Relaxed structures: P-1 Ca2V2O7(101) on C2/c Nb2O5(111)

1 cell of Ca2V2O7(101) on 1 of Nb2O5(111), with [010] along [1-10]; the film is strained by +2.1% and −1.2% in the plane and −0.5% along its normal. The learned potential PET-MAD placed the film on the substrate, for up to three pairs of terminations. DFT then relaxed up to 6 Å on each side of the interface, with the rest of the substrate held and the rest of the film rigid, and the same atoms of each slab alone.

The interface (16 Ca, 24 Nb, 116 O and 16 V atoms), relaxed in r2SCAN+rVV10:
172
Lattice="6.8332 0 0 -0.3883 7.3682 0 0 0 57.6" pbc="T T F"
O -0.254 6.371 6.938
O 2.692 7.025 7.08
O 6.514 2.395 7.381
O 1.671 4.183 7.512
O 4.66 4.442 7.688
Nb -0.199 4.576 7.747
Nb 6.727 0.646 7.928
O 3.405 2.09 8.372
Nb 3.293 0.105 8.718
Nb 3.178 3.858 8.673
O 5.26 0.157 8.884
O 1.313 0.682 9.118
O -0.064 5.028 9.438
O 2.535 5.734 9.622
O 1.753 3.264 10.275
O 4.32 3.903 10.411
O 3.353 1.001 10.901
O 6.299 1.596 11.139
Nb 1.397 1.613 11.192
Nb 1.265 5.206 11.188
O 0.848 6.925 11.499
O 4.806 6.37 11.71
Nb 4.864 0.742 12.074
O -0.214 4.363 12.08
Nb 4.718 4.37 12.109
O 2.693 5.004 12.444
O 1.722 2.103 12.871
O 4.289 2.685 12.998
O 3.504 0.209 13.619
O 6.071 0.791 13.746
O 4.711 5.258 14.174
Nb 2.931 2.139 14.531
O 0.795 5.88 14.465
Nb 2.707 5.877 14.474
O 2.591 3.87 14.899
O 6.547 3.267 15.024
Nb 6.431 1.26 15.449
Nb 6.207 4.998 15.392
O 1.51 1.257 15.458
O 4.427 1.879 15.749
O 3.067 6.347 16.177
O 5.634 6.928 16.304
O 4.849 4.453 16.924
O 0.583 5.034 17.052
O 6.445 2.133 17.479
O 2.529 2.755 17.77
Nb 4.441 2.752 17.779
Nb 4.277 6.382 17.836
O 4.325 0.746 18.204
O 1.448 0.142 18.33
Nb 1.108 1.874 18.698
Nb 0.943 5.504 18.755
O 2.856 5.501 18.764
O 5.773 6.123 19.055
O 4.801 3.222 19.482
O 0.535 3.803 19.61
O 6.583 1.328 20.23
O 2.317 1.909 20.357
O 0.957 6.376 20.785
O 3.858 7.002 21.098
Nb 5.768 6.991 21.068
Nb 6.006 3.255 21.153
O 5.664 4.993 21.507
O 2.786 4.434 21.716
Nb 2.658 2.367 22.058
O 4.585 2.379 22.079
Nb 2.426 6.163 22.054
O 0.676 2.978 22.343
O 6.469 0.1 22.785
O 2.227 0.726 22.927
O 1.025 5.612 23.563
O 3.569 6.32 23.809
O 2.738 3.333 24.089
O 5.633 3.858 24.293
Nb 0.793 3.854 24.417
Nb 0.734 0.041 24.485
O 0.613 1.863 24.9
Nb 4.225 3.382 25.332
O 5.715 6.89 25.472
O 4.032 1.448 25.55
Nb 3.673 6.812 25.553
O 1.744 7.031 25.74
O 0.99 4.186 26.115
O 3.764 4.953 26.247
O 5.414 2.821 27.007
Ca 0.756 2.102 27.236
O 4.315 0.047 27.731
V 4.336 1.736 27.846
O 2.867 2.535 27.863
O 0.654 0.453 28.822
O 0.394 3.674 29.013
O 4.991 1.943 29.511
Ca 2.504 4.086 29.706
O 4.772 4.757 29.732
V 5.86 3.488 29.954
O 2.195 6.362 30.242
V 1.428 0.263 30.28
Ca 4.494 6.998 30.394
O 2.212 1.768 30.732
O -0.209 7.266 31.43
O 6.35 3.421 31.558
O 2.633 3.873 31.993
O 4.33 1.109 32.175
V 3.017 2.096 32.529
O 4.613 5.656 32.465
Ca 0.086 5.34 32.82
Ca 6.374 1.634 33.111
V 3.47 4.838 33.33
O 1.847 1.304 33.39
O 2.15 5.828 33.659
O 3.854 3.079 33.875
O 0.018 3.576 34.41
O 6.344 7.023 34.48
O 4.254 5.224 35.149
O 4.348 0.658 35.42
Ca 1.674 7.319 35.374
V 5.041 6.723 35.575
V 0.623 3.54 36.001
O 1.704 2.237 36.156
Ca 3.991 2.944 36.202
O 1.41 5.039 36.426
O 6.153 3.239 37.095
O 5.646 6.687 37.166
O 1.809 7.185 37.7
O 3.514 4.436 37.917
O 4.206 1.591 38.186
V 2.194 5.426 38.245
Ca 6.512 1.259 38.465
Ca 5.548 4.954 38.822
V 3.032 0.79 39.041
O 1.02 4.624 39.101
O 1.711 1.78 39.37
O 3.028 6.399 39.586
O 6.025 6.896 40.121
O 5.906 2.975 40.191
O 3.816 1.176 40.86
Ca 1.235 3.271 41.085
O 3.522 3.978 41.131
V 4.603 2.675 41.286
V -0.203 6.86 41.711
O 0.878 5.557 41.867
Ca 3.164 6.264 41.913
O 0.972 0.991 42.137
O 5.327 6.559 42.806
O 5.207 2.639 42.877
O 1.371 3.137 43.411
O 3.076 0.388 43.628
O 3.379 4.911 43.896
V 1.756 1.378 43.956
Ca 5.686 4.58 44.176
Ca 5.11 0.906 44.533
V 2.209 4.116 44.749
O 0.609 0.573 44.819
O 0.898 5.096 45.113
O 2.595 2.368 45.293
O 5.631 2.772 45.801
O 5.112 6.286 45.829
O 3.01 4.522 46.587
O 2.756 7.36 46.817
Ca 0.446 6.566 46.893
V 3.825 6.042 46.95
V 6.201 2.669 47.38
O 0.504 1.443 47.553
Ca 2.746 2.234 47.584
O 0.153 4.197 47.823
O 4.881 2.454 48.425
O 4.565 5.993 48.447
O 1.314 6.185 49.151
V 0.995 4.593 49.416
O 2.413 3.626 49.562
Ca 4.583 4.26 49.788
O -0.157 4.354 50.607

The strained slab of P-1 Ca2V2O7(101) alone (16 Ca, 56 O and 16 V atoms), relaxed in r2SCAN+rVV10:
88
Lattice="6.8332 0 0 -0.3883 7.3682 0 0 0 38.4" pbc="T T F"
O 5.4 1.871 7.268
Ca 0.689 1.981 7.98
O 2.837 2.627 8.29
V 4.243 1.64 8.454
O 3.899 0.053 8.712
O 0.661 0.289 9.383
O 0.348 3.736 9.413
O 5.039 2.048 10.063
Ca 2.481 4.016 10.252
O 4.736 4.802 10.283
V 5.864 3.566 10.473
V 1.395 0.202 10.883
O 2.07 6.242 11.005
Ca 4.389 7.032 10.961
O 2.215 1.714 11.259
O -0.282 7.321 12.008
O 6.433 3.476 12.054
O 2.644 3.855 12.537
O 4.332 1.125 12.736
O 4.61 5.656 13.019
V 3.017 2.104 13.088
Ca 0.096 5.367 13.347
Ca 6.371 1.639 13.66
O 1.844 1.309 13.939
V 3.467 4.843 13.879
O 2.147 5.832 14.208
O 3.851 3.084 14.425
O 0.015 3.58 14.959
O 6.341 7.028 15.03
O 4.251 5.229 15.698
Ca 1.67 7.324 15.924
O 4.345 0.663 15.969
V 5.038 6.728 16.125
V 0.62 3.544 16.55
O 1.701 2.241 16.705
Ca 3.988 2.949 16.751
O 1.407 5.044 16.976
O 6.15 3.244 17.645
O 5.643 6.691 17.715
O 1.806 7.189 18.25
O 3.511 4.44 18.466
O 4.203 1.596 18.735
V 2.191 5.43 18.794
Ca 6.509 1.264 19.014
Ca 5.545 4.959 19.371
V 3.029 0.795 19.59
O 1.017 4.629 19.65
O 1.708 1.785 19.919
O 3.024 6.404 20.135
O 5.903 2.98 20.741
O 6.022 6.901 20.67
O 3.812 1.181 21.409
Ca 1.232 3.276 21.634
O 3.518 3.983 21.68
V 4.599 2.68 21.835
V -0.206 6.864 22.261
O 0.875 5.562 22.416
Ca 3.161 6.269 22.462
O 0.969 0.996 22.686
O 5.204 2.643 23.426
O 5.324 6.564 23.355
O 1.368 3.141 23.96
O 3.073 0.392 24.177
O 3.376 4.916 24.446
V 1.752 1.382 24.505
Ca 5.682 4.584 24.725
Ca 5.106 0.911 25.082
V 2.205 4.121 25.298
O 0.605 0.577 25.369
O 0.895 5.101 25.662
O 2.592 2.372 25.843
O 5.628 2.777 26.351
O 5.109 6.291 26.378
O 3.007 4.527 27.137
Ca 0.443 6.57 27.442
O 2.753 7.365 27.366
V 3.822 6.047 27.5
V 6.198 2.674 27.929
O 0.5 1.448 28.102
Ca 2.743 2.239 28.133
O 0.15 4.202 28.372
O 4.878 2.458 28.974
O 4.562 5.998 28.996
O 1.311 6.19 29.7
V 0.991 4.598 29.965
O 2.41 3.63 30.111
Ca 4.58 4.265 30.337
O -0.16 4.358 31.156
